Relaxed structures from a DFT study of one Co atom on free-standing pristine graphene, at 2% biaxial tension

They can include metastable forms and reference structures, such as a clean host or a free molecule. Learned potentials proposed many of the starting structures, and made any amorphous part.

A slab (C72Co, net moment 2.8 μB), relaxed in r2SCAN+rVV10:
73
Lattice="15.0231 0 0 -7.5115 13.0104 0 0 0 14" pbc="T T F"
C 1.262 0.73 6.136
C 13.759 0.729 6.144
C -0.001 1.455 6.147
C 2.515 1.454 6.145
C 2.507 2.895 6.149
C 6.258 9.391 6.149
C 7.51 10.105 6.144
C 7.51 11.552 6.136
C 6.251 12.283 6.148
C 3.759 0.726 6.151
C 6.26 0.723 6.155
C 8.76 0.723 6.155
C 11.261 0.726 6.152
C 5.009 1.447 6.153
C 7.51 1.446 6.155
C 10.011 1.448 6.153
C 12.505 1.454 6.15
C -0.001 2.905 6.153
C 5.008 2.892 6.152
C 7.51 2.892 6.154
C 10.013 2.892 6.153
C 12.513 2.894 6.152
C -1.253 3.619 6.154
C 1.251 3.619 6.153
C 3.757 3.616 6.152
C 6.259 3.615 6.153
C 8.761 3.615 6.154
C 11.263 3.616 6.153
C -1.254 5.062 6.155
C 1.251 5.062 6.154
C 3.755 5.062 6.153
C 6.259 5.06 6.153
C 8.761 5.059 6.154
C 11.265 5.062 6.154
C -2.507 5.784 6.155
C -0.001 5.784 6.156
C 2.504 5.784 6.154
C 5.006 5.783 6.153
C 7.51 5.781 6.153
C 10.014 5.783 6.154
C -2.505 7.228 6.156
C -0.001 7.229 6.156
C 2.503 7.228 6.155
C 5.005 7.226 6.153
C 7.51 7.226 6.151
C 10.015 7.227 6.154
C -3.757 7.949 6.155
C 3.754 7.949 6.154
C 6.258 7.948 6.151
C 8.762 7.948 6.152
C -1.253 7.951 6.157
C 1.25 7.952 6.156
C -3.755 9.395 6.156
C -1.252 9.396 6.157
C 1.25 9.396 6.156
C 3.752 9.395 6.154
C 8.762 9.391 6.15
C -5.005 10.118 6.156
C -2.504 10.119 6.157
C -0.001 10.119 6.157
C 2.502 10.119 6.156
C 5.003 10.117 6.153
C -4.997 11.558 6.159
C -2.503 11.564 6.157
C -0.001 11.565 6.156
C 2.501 11.564 6.155
C 4.995 11.558 6.153
C -6.255 12.284 6.155
C -3.754 12.286 6.156
C -1.252 12.288 6.156
C 1.249 12.288 6.156
C 3.751 12.286 6.154
Co -7.51 13.009 7.864

A slab (C72Co, net moment 1 μB), relaxed in r2SCAN+rVV10:
73
Lattice="15.0231 0 0 -7.5115 13.0104 0 0 0 14" pbc="T T F"
C 1.245 0.737 5.978
C 3.749 0.722 5.964
C 6.251 0.72 5.958
C 8.752 0.721 5.958
C 11.255 0.722 5.962
C 13.756 0.723 5.975
C -0.009 1.45 5.976
C 4.997 1.443 5.96
C 7.501 1.443 5.958
C 10.003 1.445 5.961
C 12.506 1.446 5.967
C 2.496 1.45 5.963
C -0.01 2.893 5.968
C 2.495 2.894 5.959
C 4.998 2.89 5.958
C 7.501 2.889 5.959
C 10.004 2.889 5.963
C 12.508 2.891 5.966
C -1.263 3.615 5.966
C 1.242 3.615 5.963
C 3.747 3.614 5.958
C 6.249 3.612 5.958
C 8.752 3.611 5.962
C 11.257 3.612 5.965
C -1.262 5.058 5.965
C 1.242 5.06 5.961
C 3.746 5.059 5.958
C 6.249 5.056 5.958
C 8.753 5.056 5.963
C 11.258 5.058 5.965
C -2.514 5.78 5.965
C -0.009 5.782 5.963
C 2.494 5.782 5.959
C 4.997 5.779 5.958
C 7.502 5.778 5.961
C 10.005 5.78 5.965
C -2.513 7.226 5.965
C -0.008 7.227 5.962
C 2.495 7.226 5.958
C 4.997 7.224 5.958
C 7.501 7.223 5.963
C 10.007 7.223 5.966
C -3.764 7.947 5.966
C -1.261 7.949 5.963
C 1.242 7.949 5.959
C 3.746 7.948 5.958
C 6.249 7.944 5.959
C 8.754 7.945 5.968
C -3.762 9.392 5.967
C -1.26 9.393 5.961
C 1.243 9.395 5.958
C 3.747 9.395 5.96
C 6.248 9.388 5.963
C 8.753 9.388 5.976
C -5.012 10.115 5.975
C -2.511 10.116 5.962
C -0.009 10.117 5.958
C 2.493 10.118 5.958
C 4.995 10.116 5.964
C 7.499 10.101 5.978
C -5.002 11.556 5.976
C -2.509 11.561 5.959
C -0.009 11.563 5.957
C 2.492 11.563 5.957
C 4.991 11.565 5.963
C 7.491 11.557 6.042
C -6.258 12.292 6.042
C -3.759 12.284 5.963
C -1.259 12.286 5.957
C 1.241 12.286 5.957
C 3.741 12.287 5.959
C 6.235 12.292 5.976
Co 8.128 11.925 8.043

A slab (C72Co, net moment 1 μB), relaxed in r2SCAN+rVV10:
73
Lattice="15.0231 0 0 -7.5115 13.0104 0 0 0 14" pbc="T T F"
C 1.242 0.728 6.021
C 3.754 0.728 5.97
C 6.253 0.727 5.964
C 8.754 0.728 5.963
C 11.254 0.727 5.964
C 13.754 0.728 5.97
C -0.025 1.46 5.983
C 2.509 1.46 5.982
C 5.003 1.452 5.965
C 7.503 1.451 5.964
C 10.004 1.451 5.964
C 12.504 1.452 5.965
C -0.014 2.903 5.97
C 2.498 2.903 5.97
C 5 2.897 5.965
C 7.502 2.896 5.964
C 10.005 2.896 5.964
C 12.507 2.897 5.966
C -1.265 3.623 5.965
C 1.242 3.624 5.967
C 3.749 3.623 5.965
C 6.251 3.62 5.965
C 8.753 3.619 5.964
C 11.256 3.62 5.965
C -1.263 5.068 5.964
C 1.242 5.066 5.964
C 3.747 5.067 5.964
C 6.25 5.065 5.964
C 8.754 5.065 5.964
C 11.257 5.065 5.964
C -2.515 5.789 5.964
C -0.011 5.789 5.964
C 2.495 5.789 5.964
C 4.999 5.789 5.964
C 7.502 5.787 5.964
C 10.005 5.787 5.964
C -2.513 7.233 5.963
C -0.01 7.233 5.963
C 2.494 7.234 5.963
C 4.998 7.233 5.963
C 7.502 7.232 5.964
C 10.006 7.232 5.964
C -3.765 7.955 5.964
C -1.262 7.956 5.963
C 1.242 7.957 5.963
C 3.746 7.956 5.963
C 6.249 7.955 5.964
C 8.754 7.954 5.964
C -3.764 9.399 5.964
C -1.261 9.401 5.963
C 1.242 9.401 5.963
C 3.746 9.401 5.963
C 6.248 9.399 5.964
C 8.754 9.399 5.965
C -5.016 10.12 5.965
C -2.513 10.123 5.964
C -0.009 10.124 5.963
C 2.493 10.124 5.963
C 4.997 10.123 5.964
C 7.5 10.12 5.965
C -5.014 11.563 5.97
C -2.513 11.569 5.964
C -0.009 11.569 5.963
C 2.494 11.57 5.963
C 4.997 11.569 5.964
C 7.498 11.563 5.97
C -6.27 12.275 5.983
C -3.761 12.29 5.968
C -1.26 12.293 5.964
C 1.242 12.293 5.963
C 3.744 12.293 5.964
C 6.245 12.29 5.967
Co 1.237 0.724 8.037

A slab (C72Co, net moment 2.8 μB), relaxed in r2SCAN+rVV10:
73
Lattice="15.0231 0 0 -7.5115 13.0104 0 0 0 14" pbc="T T F"
C 1.256 0.726 6.148
C 11.256 0.729 6.144
C 13.781 0.73 6.136
C 2.505 1.447 6.149
C 0.011 1.454 6.143
C 10.001 1.454 6.149
C 12.518 1.454 6.148
C 0.004 2.895 6.147
C 2.504 2.892 6.148
C 5.006 2.892 6.15
C 1.253 3.616 6.148
C 3.756 3.615 6.149
C 1.252 5.062 6.15
C 3.755 5.059 6.149
C 6.258 5.059 6.15
C 2.503 5.783 6.15
C 5.006 5.781 6.149
C 2.502 7.226 6.15
C 5.006 7.226 6.148
C 3.754 7.948 6.148
C 6.258 7.948 6.149
C 3.754 9.391 6.147
C 6.258 9.391 6.148
C 5.006 10.105 6.143
C 5.006 11.552 6.136
C 3.747 12.283 6.147
C 3.756 0.723 6.151
C 6.256 0.723 6.151
C 8.758 0.726 6.15
C 5.006 1.446 6.151
C 7.507 1.448 6.15
C 7.509 2.892 6.15
C 10.009 2.894 6.15
C 12.518 2.905 6.152
C -1.253 3.619 6.151
C 6.257 3.615 6.15
C 8.759 3.616 6.15
C 11.266 3.619 6.152
C -1.253 5.062 6.151
C 8.761 5.062 6.151
C 11.266 5.062 6.152
C -2.505 5.784 6.152
C 0 5.784 6.15
C 7.51 5.783 6.151
C 10.013 5.784 6.152
C -2.505 7.229 6.152
C -0.001 7.228 6.151
C 7.511 7.227 6.151
C 10.014 7.228 6.152
C 1.25 7.949 6.15
C 8.763 7.949 6.152
C -3.757 7.951 6.152
C -1.254 7.951 6.152
C -3.756 9.396 6.153
C -1.254 9.396 6.152
C 1.249 9.395 6.151
C 8.764 9.395 6.153
C -5.008 10.119 6.154
C -2.505 10.119 6.152
C -0.002 10.119 6.152
C 2.499 10.117 6.151
C 7.514 10.117 6.154
C -5.007 11.564 6.153
C -2.505 11.565 6.152
C -0.003 11.564 6.152
C 2.491 11.558 6.152
C 7.523 11.558 6.158
C -6.257 12.286 6.154
C -3.755 12.288 6.152
C -1.255 12.288 6.152
C 1.247 12.286 6.152
C 6.264 12.284 6.155
Co 12.521 -0.001 7.865
